Relaxed structures: I4/mmm NbPd3(112) on P-3m1 CaMg2Sb2(0001)

3 cells of NbPd3(112) on 4 of CaMg2Sb2(0001), with [11-1] along [11-20]; the film is strained by −2.5% and −4.2% in the plane and +2.6% along its normal. The learned potential PET-MAD placed the film on the substrate, for up to three pairs of terminations. DFT then relaxed up to 6 Å on each side of the interface, with the rest of the substrate held and the rest of the film rigid, and the same atoms of each slab alone.

The interface (12 Ca, 24 Mg, 18 Nb, 54 Pd and 24 Sb atoms), relaxed in r2SCAN+rVV10:
132
Lattice="4.6518 0 0 0 16.1143 0 0 0 48" pbc="T T F"
Mg 2.323 1.347 7.05
Mg 4.649 5.376 7.05
Mg 2.323 9.405 7.05
Mg 4.649 13.433 7.05
Sb 4.651 2.689 7.644
Sb 2.325 6.717 7.644
Sb 4.651 10.746 7.644
Sb 2.325 14.774 7.644
Ca 0.004 0.002 9.601
Ca 2.33 4.031 9.601
Ca 0.004 8.059 9.601
Ca 2.33 12.088 9.601
Sb 2.326 1.343 11.428
Sb 0 5.371 11.428
Sb 2.326 9.4 11.428
Sb 0 13.429 11.428
Mg 0 2.686 12.355
Mg 2.326 6.714 12.355
Mg 0 10.743 12.355
Mg 2.326 14.771 12.355
Mg 2.326 1.343 14.333
Mg 0 5.371 14.333
Mg 2.326 9.4 14.333
Mg 0 13.429 14.333
Sb 0 2.686 15.26
Sb 2.326 6.714 15.26
Sb 0 10.743 15.26
Sb 2.326 14.771 15.26
Ca 0 0 17.113
Ca 2.326 4.029 17.113
Ca 0 8.057 17.113
Ca 2.326 12.086 17.113
Sb 2.326 1.343 18.966
Sb 0 5.371 18.966
Sb 2.326 9.4 18.966
Sb 0 13.429 18.966
Mg 0 2.686 19.893
Mg 2.326 6.714 19.893
Mg 0 10.743 19.893
Mg 2.326 14.771 19.893
Mg 2.326 1.343 21.871
Mg 0 5.371 21.871
Mg 2.326 9.4 21.871
Mg 0 13.429 21.871
Sb 2.325 6.734 22.744
Sb 0.006 2.654 22.801
Sb 0.01 10.756 22.792
Sb 2.328 14.782 22.817
Ca 2.353 4.034 24.491
Ca 4.619 8.11 24.539
Ca 2.373 12.067 24.613
Ca 4.645 16.098 24.704
Sb 0.164 5.491 26.102
Sb 0.177 13.328 26.442
Sb 2.144 9.282 26.645
Sb 2.011 1.4 26.83
Mg 2.52 6.514 27.084
Mg 4.449 10.652 27.089
Mg 4.291 3.062 27.195
Mg 2.542 14.732 27.182
Pd 0.375 14.78 28.845
Pd 2.763 8.081 29.179
Pd 2.759 10.797 29.243
Pd 2.742 0.015 29.432
Pd 2.769 2.671 29.36
Pd 2.76 5.371 29.413
Nb 0.408 6.695 29.403
Pd 0.452 9.437 29.354
Pd 0.446 4.047 29.461
Nb 0.42 12.209 29.547
Pd 2.726 13.466 29.477
Nb 0.407 1.294 29.557
Pd 3.558 6.772 31.634
Nb 3.589 9.428 31.572
Nb 3.594 14.806 31.639
Pd 1.245 -0.001 31.726
Pd 3.569 1.372 31.749
Pd 1.249 2.712 31.742
Nb 3.573 4.05 31.665
Pd 1.241 5.412 31.743
Pd 1.251 8.094 31.663
Pd 1.25 10.766 31.705
Pd 3.552 12.089 31.697
Pd 1.238 13.466 31.758
Pd 4.384 0.028 34.032
Pd 4.378 2.718 34.035
Pd 2.054 4.063 34.041
Pd 4.374 5.414 34.011
Nb 2.056 6.751 34.045
Pd 4.382 8.087 33.985
Pd 2.061 9.424 34.014
Pd 4.378 10.768 34.007
Pd 4.378 13.448 34.027
Pd 2.066 14.8 34.034
Nb 2.051 1.369 34.067
Nb 2.051 12.109 34.07
Pd 2.876 0.023 36.341
Pd 0.55 1.372 36.341
Pd 2.877 2.72 36.341
Nb 0.551 4.057 36.341
Pd 2.876 5.395 36.341
Pd 0.55 6.743 36.341
Pd 2.877 8.091 36.341
Nb 0.551 9.429 36.341
Pd 2.876 10.766 36.341
Pd 0.55 12.115 36.341
Pd 2.877 13.463 36.341
Nb 0.551 14.8 36.341
Pd 1.363 0.036 38.635
Pd 1.362 2.707 38.636
Pd 1.363 5.407 38.635
Pd 1.362 8.079 38.636
Pd 1.363 10.778 38.635
Pd 1.362 13.45 38.636
Pd 3.702 4.057 38.658
Pd 3.702 9.428 38.658
Pd 3.702 14.799 38.658
Nb 3.673 1.371 38.752
Nb 3.673 6.743 38.752
Nb 3.673 12.114 38.752
Nb 2.2 4.059 40.806
Nb 2.2 9.43 40.806
Nb 2.2 14.802 40.806
Pd 4.488 0.033 40.98
Pd 4.489 2.716 40.987
Pd 4.488 5.405 40.98
Pd 4.489 8.087 40.987
Pd 4.488 10.776 40.98
Pd 4.489 13.459 40.987
Pd 2.174 1.373 41.062
Pd 2.174 6.744 41.062
Pd 2.174 12.116 41.062

The strained slab of I4/mmm NbPd3(112) alone (18 Nb and 54 Pd atoms), relaxed in r2SCAN+rVV10:
72
Lattice="4.6518 0 0 0 16.1143 0 0 0 25.6" pbc="T T F"
Pd 0.475 4.069 6.917
Pd 0.475 9.44 6.917
Pd 0.475 14.812 6.917
Pd 2.825 0.028 6.982
Pd 2.826 2.738 6.983
Pd 2.826 5.4 6.982
Pd 2.826 8.109 6.983
Pd 2.826 10.771 6.982
Pd 2.825 13.481 6.983
Nb 0.484 1.383 7.159
Nb 0.484 6.755 7.159
Nb 0.484 12.126 7.159
Nb 3.62 4.069 9.194
Nb 3.62 9.44 9.194
Nb 3.62 14.812 9.194
Pd 1.278 0.031 9.344
Pd 3.598 1.383 9.317
Pd 1.278 2.735 9.344
Pd 1.278 5.402 9.344
Pd 3.599 6.755 9.317
Pd 1.278 8.107 9.344
Pd 1.278 10.774 9.344
Pd 3.599 12.126 9.317
Pd 1.278 13.478 9.344
Pd 4.423 0.041 11.631
Pd 4.423 2.725 11.631
Pd 2.105 4.069 11.647
Pd 4.423 5.413 11.631
Pd 4.423 8.097 11.631
Pd 2.105 9.441 11.647
Pd 4.423 10.784 11.631
Pd 4.423 13.468 11.631
Pd 2.105 14.812 11.647
Nb 2.097 1.383 11.664
Nb 2.097 6.755 11.664
Nb 2.097 12.126 11.664
Pd 2.926 0.035 13.951
Pd 0.6 1.384 13.951
Pd 2.927 2.732 13.951
Nb 0.601 4.069 13.951
Pd 2.926 5.407 13.951
Pd 0.6 6.755 13.951
Pd 2.927 8.103 13.951
Nb 0.601 9.441 13.951
Pd 2.926 10.778 13.951
Pd 0.6 12.127 13.951
Pd 2.927 13.475 13.951
Nb 0.601 14.812 13.951
Pd 1.413 0.048 16.246
Pd 1.411 2.719 16.247
Pd 1.413 5.419 16.246
Pd 1.411 8.091 16.247
Pd 1.413 10.79 16.246
Pd 1.411 13.462 16.247
Pd 3.752 4.069 16.269
Pd 3.752 9.44 16.269
Pd 3.752 14.811 16.269
Nb 3.723 1.383 16.362
Nb 3.723 6.755 16.362
Nb 3.723 12.126 16.362
Nb 2.25 4.071 18.416
Nb 2.25 9.442 18.416
Nb 2.25 14.814 18.416
Pd 4.538 0.045 18.59
Pd 4.538 2.728 18.597
Pd 4.538 5.417 18.59
Pd 4.538 8.099 18.597
Pd 4.538 10.788 18.59
Pd 4.538 13.471 18.597
Pd 2.224 1.385 18.672
Pd 2.224 6.756 18.672
Pd 2.224 12.128 18.672
